Relaxed structures: Im-3m Li(110) on Pnma PtSi(011)

14 cells of Li(110) on 3 of PtSi(011), with [1-1-5] along [11-1]; the film is strained by −1.1% and −1.1% in the plane and +0.7% along its normal. The learned potential PET-MAD placed the film on the substrate, for up to three pairs of terminations. DFT then relaxed up to 6 Å on each side of the interface, with the rest of the substrate held and the rest of the film rigid, and the same atoms of each slab alone.

The interface (Li70Pt48Si48), relaxed in r2SCAN+rVV10:
166
Lattice="5.6106 6.9418 0 -11.2212 6.9418 0 0 0 35.84" pbc="T T F"
Si -0.97 3.049 6.841
Si -7.446 6.523 6.846
Si -1.835 6.523 6.846
Si 3.776 6.523 6.846
Si -6.581 9.991 6.841
Si -0.97 9.991 6.841
Pt -5.614 5.12 7.658
Pt -0.003 5.12 7.658
Pt -8.42 8.592 7.655
Pt -2.809 8.592 7.655
Pt 2.801 8.592 7.655
Pt -5.614 12.062 7.658
Pt -0.045 1.035 7.893
Pt -2.765 4.506 7.888
Pt 2.845 4.506 7.888
Pt -5.656 7.977 7.893
Pt -0.045 7.977 7.893
Pt -2.765 11.448 7.888
Si -4.596 3.086 8.619
Si 1.015 3.086 8.619
Si -9.436 6.558 8.623
Si -3.825 6.558 8.623
Si 1.786 6.558 8.623
Si -4.596 10.027 8.619
Si -1.773 1.318 9.771
Si -6.643 4.788 9.774
Si -1.032 4.788 9.774
Si -7.383 8.26 9.771
Si -1.773 8.26 9.771
Si -6.643 11.73 9.774
Pt -2.805 3.368 10.641
Pt -5.612 6.839 10.644
Pt -0.002 6.839 10.644
Pt -8.416 10.31 10.641
Pt -2.805 10.31 10.641
Pt -5.612 13.781 10.644
Pt 0.022 2.785 10.905
Pt -8.439 6.256 10.903
Pt -2.829 6.256 10.903
Pt 2.782 6.256 10.903
Pt -5.589 9.727 10.905
Pt 0.022 9.727 10.905
Si -4.616 4.842 11.778
Si 0.995 4.842 11.778
Si -9.411 8.313 11.778
Si -3.8 8.313 11.778
Si 1.81 8.313 11.778
Si -4.616 11.784 11.778
Si -1.791 3.12 12.835
Si -6.619 6.589 12.84
Si -1.015 6.592 12.836
Si 4.613 6.592 12.841
Si -7.396 10.06 12.835
Si -1.798 10.061 12.839
Pt -0.017 1.714 13.705
Pt -2.788 5.173 13.699
Pt 2.826 5.178 13.663
Pt -5.625 8.649 13.693
Pt -0.015 8.654 13.678
Pt -2.786 12.12 13.696
Pt -5.597 4.601 13.959
Pt 0.006 4.602 13.973
Pt -8.42 8.07 13.977
Pt -2.812 8.061 13.985
Pt 2.805 8.074 13.955
Pt -5.597 11.542 13.994
Si 1.776 3.188 14.834
Si 1.025 6.656 14.82
Si -3.803 3.178 14.861
Si -4.589 6.649 14.863
Si -10.183 6.659 14.85
Si -3.831 10.12 14.851
Si 3.828 4.875 15.942
Si -1.015 8.336 15.936
Si -0.997 1.426 15.981
Si -7.417 4.911 15.976
Si -1.811 4.863 15.973
Si -6.604 8.369 15.962
Pt -5.575 3.452 16.623
Pt 2.776 6.925 16.622
Pt 0.026 3.505 16.727
Pt -2.825 6.922 16.746
Pt -8.438 6.995 16.762
Pt -5.567 10.414 16.757
Pt -5.653 6.34 17.044
Pt -0.002 6.371 17.011
Pt -8.402 9.842 17.002
Pt -2.757 9.822 17.013
Pt -5.626 13.284 17.015
Pt -2.767 2.849 17.092
Si 0.99 1.492 17.873
Si -3.901 4.906 17.879
Si 1.827 4.969 17.861
Si -4.532 8.41 17.85
Si 0.988 8.438 17.89
Si -3.777 11.92 17.866
Li -1.599 5.27 18.76
Li -1.561 8.098 18.831
Li -6.83 8.71 18.788
Li -6.89 11.598 18.838
Li 3.712 7.513 18.902
Li -0.901 10.848 18.945
Li -0.784 2.897 19.201
Li -7.531 6.275 19.206
Li 1.945 3.07 19.634
Li 0.953 6.485 19.633
Li -10.32 6.613 19.641
Li -4.44 6.645 19.619
Li -4.002 10.156 19.591
Li -3.718 3.081 19.685
Li -2.724 5.372 21.724
Li -5.707 9.201 21.717
Li 0.061 1.481 21.771
Li 2.968 6.416 21.814
Li -2.733 11.58 21.765
Li -5.624 3.515 21.938
Li 0.048 4.486 21.875
Li -8.381 7.588 21.902
Li -0.009 7.618 21.93
Li -2.826 8.441 21.876
Li -5.7 6.346 22.048
Li -5.572 12.167 21.977
Li -2.648 2.349 22.077
Li -8.279 10.508 22.084
Li 1.457 2.455 24.333
Li -1.348 3.447 24.333
Li -4.154 4.438 24.333
Li -6.959 5.43 24.333
Li 1.457 5.43 24.333
Li -9.764 6.421 24.333
Li -1.348 6.421 24.333
Li -4.154 7.413 24.333
Li 4.262 7.413 24.333
Li -6.959 8.405 24.333
Li 1.457 8.405 24.333
Li -1.348 9.397 24.333
Li -4.154 10.388 24.333
Li -6.959 11.38 24.333
Li 0.061 1.458 26.76
Li -2.744 2.45 26.76
Li -5.549 3.441 26.76
Li 0.061 4.433 26.76
Li -2.744 5.425 26.76
Li -5.55 6.416 26.76
Li 2.866 6.416 26.76
Li -8.355 7.408 26.76
Li 0.061 7.408 26.76
Li -2.744 8.4 26.76
Li -5.55 9.391 26.76
Li -8.355 10.383 26.76
Li -2.744 11.375 26.76
Li -5.549 12.366 26.76
Li 1.458 2.456 29.133
Li -1.348 3.448 29.133
Li -4.153 4.439 29.133
Li -6.958 5.431 29.133
Li 1.458 5.431 29.133
Li -9.764 6.423 29.133
Li -1.348 6.423 29.133
Li -4.153 7.414 29.133
Li 4.263 7.414 29.133
Li -6.958 8.406 29.133
Li 1.458 8.406 29.133
Li -1.348 9.398 29.133
Li -4.153 10.389 29.133
Li -6.958 11.381 29.133

The strained slab of Im-3m Li(110) alone (Li70), relaxed in r2SCAN+rVV10:
70
Lattice="5.6106 6.9418 0 -11.2212 6.9418 0 0 0 23.04" pbc="T T F"
Li 1.461 2.444 6.723
Li -1.344 3.435 6.723
Li -4.15 4.427 6.723
Li -6.955 5.419 6.723
Li 1.461 5.419 6.723
Li -9.76 6.41 6.723
Li -1.344 6.41 6.723
Li -4.15 7.402 6.723
Li 4.266 7.402 6.723
Li -6.955 8.394 6.723
Li 1.461 8.394 6.723
Li -1.344 9.385 6.723
Li -4.15 10.377 6.723
Li -6.955 11.369 6.723
Li 0.063 1.448 9.095
Li -2.742 2.439 9.095
Li -5.547 3.431 9.095
Li 0.063 4.423 9.095
Li -2.742 5.414 9.095
Li -5.548 6.406 9.095
Li 2.868 6.406 9.095
Li -8.353 7.398 9.095
Li 0.063 7.398 9.095
Li -2.742 8.389 9.095
Li -5.548 9.381 9.095
Li -8.353 10.373 9.095
Li -2.742 11.364 9.095
Li -5.547 12.356 9.095
Li 1.461 2.441 11.517
Li -1.344 3.433 11.517
Li -4.149 4.424 11.517
Li -6.955 5.416 11.517
Li 1.461 5.416 11.517
Li -9.76 6.408 11.517
Li -1.344 6.408 11.517
Li -4.149 7.399 11.517
Li 4.266 7.399 11.517
Li -6.955 8.391 11.517
Li 1.461 8.391 11.517
Li -1.344 9.383 11.517
Li -4.149 10.374 11.517
Li -6.955 11.366 11.517
Li 0.065 1.444 13.944
Li -2.74 2.436 13.944
Li 0.065 4.419 13.944
Li -2.74 5.411 13.944
Li -5.545 6.402 13.944
Li 2.87 6.402 13.944
Li -8.351 7.394 13.944
Li 0.065 7.394 13.944
Li -2.74 8.386 13.944
Li -5.545 9.377 13.944
Li -8.351 10.369 13.944
Li 0.065 10.369 13.944
Li -2.74 11.361 13.944
Li -5.545 12.353 13.944
Li 1.462 2.442 16.317
Li -1.344 3.434 16.317
Li -4.149 4.426 16.317
Li -6.954 5.417 16.317
Li 1.462 5.417 16.317
Li -9.759 6.409 16.317
Li -1.343 6.409 16.317
Li -4.149 7.401 16.317
Li 4.267 7.401 16.317
Li -6.954 8.392 16.317
Li 1.462 8.392 16.317
Li -1.343 9.384 16.317
Li -4.149 10.376 16.317
Li -6.954 11.367 16.317
